Relaxed surfaces of Ba2Ag2O5 (P42/m)

Miller indices refer to the conventional cell with roughly a = 7.3 Å, c = 5.7 Å. A slab's termination, or an adsorbate's site, needn't be the most stable one. Unless it was free, the lattice is the bulk crystal's, which may come from another functional.

A (100) slab (8 Ag, 8 Ba and 20 O atoms, net moment 0.5 μB), relaxed in r2SCAN:
36
Lattice="5.6949 0 0 0 7.3558 0 0 0 29.3252" pbc="T T F"
Ag 0 3.663 8.224
O 1.417 5.072 8.277
O 4.278 5.072 8.277
Ag 2.847 3.712 8.473
O 1.415 2.344 8.662
O 4.28 2.344 8.662
Ba 2.847 0.067 8.846
Ba 0 5.436 10.726
O 1.451 7.326 10.953
O 4.244 7.326 10.953
Ba 0 1.89 11.357
O 1.409 4.405 12.829
O 4.286 4.405 12.829
Ba 2.847 6.811 12.973
Ag 2.847 3.083 13.395
O 1.434 1.703 13.859
O 4.261 1.703 13.859
Ag 0 4.977 14.198
Ag 0 2.379 15.127
O 1.434 5.653 15.466
O 4.261 5.653 15.466
Ag 2.847 4.272 15.93
Ba 2.847 0.545 16.353
O 1.409 2.951 16.496
O 4.286 2.951 16.496
Ba 0 5.466 17.968
O 1.451 0.03 18.373
O 4.244 0.03 18.373
Ba 0 1.92 18.599
Ba 2.847 7.289 20.48
O 1.415 5.011 20.663
O 4.28 5.011 20.663
Ag 2.847 3.644 20.852
O 1.417 2.284 21.048
O 4.278 2.284 21.048
Ag 0 3.692 21.101

A (100) slab (8 Ag, 8 Ba and 20 O atoms, net moment 0.5 μB), relaxed in r2SCAN:
36
Lattice="5.6949 0 0 0 7.3558 0 0 0 30.5117" pbc="T T F"
O 2.857 1.415 8.37
Ba 5.691 2.261 8.722
O 1.385 4.312 9.662
O 4.306 4.312 9.664
Ba 2.847 6.582 9.983
Ag 2.845 2.93 10.279
O 1.389 1.558 10.877
O 4.303 1.56 10.879
Ag 5.694 4.934 11
Ag 0 2.316 12.184
O 1.463 5.658 12.223
O 4.231 5.659 12.224
Ag 2.847 4.269 12.812
Ba 2.847 0.655 13.289
O 1.413 3.003 13.515
O 4.282 3.004 13.516
Ba 0 5.354 14.608
O 1.407 0 15.256
O 4.288 0 15.255
Ba 0 2.002 15.903
O 1.413 4.351 16.996
O 4.282 4.353 16.997
Ba 2.848 6.701 17.223
Ag 2.848 3.086 17.7
O 1.464 1.697 18.288
O 4.232 1.698 18.289
Ag 0 5.04 18.328
Ag 0.001 2.422 19.512
O 1.392 5.796 19.633
O 4.306 5.797 19.634
Ag 2.85 4.426 20.233
Ba 2.848 0.774 20.529
O 1.389 3.044 20.848
O 4.31 3.044 20.85
Ba 0.004 5.094 21.789
O 2.838 5.94 22.142

A (110) slab (8 Ag, 8 Ba and 20 O atoms, net moment 0.7 μB), relaxed in r2SCAN:
36
Lattice="5.6949 0 0 0 10.4027 0 0 0 24.7201" pbc="T T F"
Ba 2.847 9.006 8.039
O 1.391 4.308 8.104
O 4.304 4.308 8.104
Ag 0 5.671 8.601
Ba 0 2.036 8.818
O 1.423 7.067 9.077
O 4.272 7.067 9.077
Ag 2.847 3.929 9.428
O 1.444 10.392 9.462
O 4.251 10.392 9.462
Ag 2.847 6.495 10.413
Ba 0 8.644 10.726
O 1.439 3.303 10.772
O 4.256 3.303 10.772
Ag 0 4.685 11.218
Ba 2.847 0.973 11.43
O 1.41 6.052 11.786
O 4.285 6.052 11.786
O 1.41 9.553 12.934
O 4.285 9.553 12.934
Ba 2.847 4.228 13.29
Ag 0 0.517 13.502
O 1.439 1.898 13.949
O 4.256 1.898 13.949
Ba 0 6.96 13.994
Ag 2.847 9.109 14.307
Ag 2.847 1.272 15.292
O 1.444 5.212 15.259
O 4.251 5.212 15.259
O 1.423 8.537 15.643
O 4.272 8.537 15.643
Ba 0 3.165 15.902
Ag 0 9.933 16.119
O 1.391 0.894 16.616
O 4.304 0.894 16.616
Ba 2.847 6.598 16.681

A (210) slab (16 Ag, 16 Ba and 40 O atoms, net moment 1 μB), relaxed in r2SCAN:
72
Lattice="5.6949 0 0 0 16.4482 0 0 0 29.7883" pbc="T T F"
Ba 2.847 12.477 8.146
O 1.421 10.224 8.48
O 4.274 10.224 8.48
Ag 0 8.925 9.041
Ag 2.847 9.058 9.232
O 1.403 1.328 9.705
O 4.292 1.328 9.705
Ba 0 15.442 9.693
O 1.452 13.365 9.842
O 4.243 13.365 9.842
O 1.413 7.901 9.971
O 4.282 7.901 9.971
Ag 0 2.445 10.606
Ba 0 11.591 10.567
Ag 2.847 0.571 10.864
Ba 2.847 5.849 11.029
O 1.42 3.599 11.492
O 4.275 3.599 11.492
Ba 2.847 13.669 11.978
O 1.429 16.033 11.97
O 4.266 16.033 11.97
Ag 2.847 2.675 12.584
Ba 0 8.501 12.671
Ag 0 0.752 12.818
O 1.412 11.451 12.891
O 4.283 11.451 12.891
O 1.449 6.536 13.046
O 4.246 6.536 13.046
Ba 0 4.517 13.59
O 1.411 1.857 13.771
O 4.284 1.857 13.771
Ag 0 12.52 13.93
Ag 2.847 10.463 13.958
Ba 2.847 16.086 14.673
O 1.439 13.643 14.832
O 4.256 13.643 14.832
O 1.439 9.384 14.957
O 4.256 9.384 14.957
Ba 2.847 6.942 15.115
Ag 2.847 12.564 15.83
Ag 0 10.508 15.859
O 1.411 4.722 16.018
O 4.284 4.722 16.018
Ba 0 2.063 16.199
O 1.449 0.043 16.742
O 4.246 0.043 16.742
O 1.412 11.577 16.897
O 4.283 11.577 16.897
Ag 0 5.827 16.971
Ba 0 14.526 17.117
Ag 2.847 3.905 17.204
O 1.429 6.995 17.818
O 4.266 6.995 17.818
Ba 2.847 9.358 17.81
O 1.42 2.98 18.296
O 4.275 2.98 18.296
Ba 2.847 0.731 18.76
Ag 2.847 6.008 18.925
Ag 0 4.135 19.182
Ba 0 11.436 19.221
O 1.413 15.126 19.817
O 4.282 15.126 19.817
O 1.452 9.663 19.946
O 4.243 9.663 19.946
O 1.403 5.252 20.083
O 4.292 5.252 20.083
Ba 0 7.585 20.095
Ag 2.847 13.97 20.557
Ag 0 14.102 20.748
O 1.421 12.804 21.308
O 4.274 12.804 21.308
Ba 2.847 10.55 21.643

A (102) slab (16 Ag, 16 Ba and 40 O atoms, net moment 1.8 μB), relaxed in r2SCAN with the first 24 atoms held:
72
Lattice="7.3558 0 0 0 15.7755 0 0 0 26.4218" pbc="T T F"
O 5.625 14.517 11.62
Ba 1.992 2.635 11.659
O 5.625 6.642 11.653
Ba 5.363 1.477 12.107
O 1.73 5.37 12.146
O 1.73 13.245 12.113
O 4.36 4.177 12.57
Ba 0.621 8.085 12.602
O 4.36 12.078 12.603
Ag 4.271 7.695 12.754
Ag 2.412 14.955 12.997
O 0 2.57 13.211
O 0 10.458 13.211
Ag 4.944 13.848 13.425
Ag 3.085 5.333 13.668
O 2.996 0.95 13.819
Ba 6.735 4.942 13.819
O 2.996 8.85 13.852
O 5.625 7.657 14.276
Ba 1.992 11.55 14.315
O 5.625 15.558 14.309
O 1.73 6.385 14.768
Ba 5.363 10.393 14.763
O 1.73 14.286 14.801
Ba 6.862 3.206 8.532
O 2.741 6.769 8.521
O 3.072 14.39 8.543
Ag 3.557 4.688 8.567
Ag 3.618 12.47 8.764
O 5.596 5.436 8.949
Ba 1.9 9.286 8.97
O 5.446 13.334 9.049
O 6.46 0.849 9.397
Ba 5.239 7.978 9.443
O 1.713 11.92 9.419
O 1.597 4.39 9.465
O 4.112 10.711 9.741
O 4.558 3.185 9.929
Ba 0.73 14.661 9.858
Ag 4.306 14.627 10.136
O 7.278 9.126 10.223
O 0.126 1.443 10.276
Ag 2.201 6.121 10.35
Ag 5.039 4.891 10.834
Ba 6.563 11.514 11.041
O 2.99 7.851 11.109
Ag 2.927 11.883 11.171
O 2.951 15.739 11.175
O 4.404 13.064 15.246
Ag 4.429 1.144 15.251
O 4.366 5.177 15.313
Ba 0.793 1.514 15.381
Ag 2.316 8.137 15.588
Ag 5.155 6.907 16.072
O 7.23 11.585 16.146
O 0.078 3.902 16.199
Ag 3.05 14.176 16.286
O 2.798 9.842 16.493
Ba 6.626 14.142 16.564
O 3.244 2.316 16.681
O 5.643 1.107 17.003
Ba 2.117 5.049 16.979
O 5.759 8.638 16.957
O 0.896 12.178 17.025
O 1.91 15.469 17.372
Ba 5.456 3.742 17.452
O 1.76 7.591 17.473
Ag 3.738 0.557 17.658
O 4.615 6.258 17.901
Ag 3.799 8.34 17.855
Ba 0.493 9.821 17.89
O 4.284 14.413 17.879
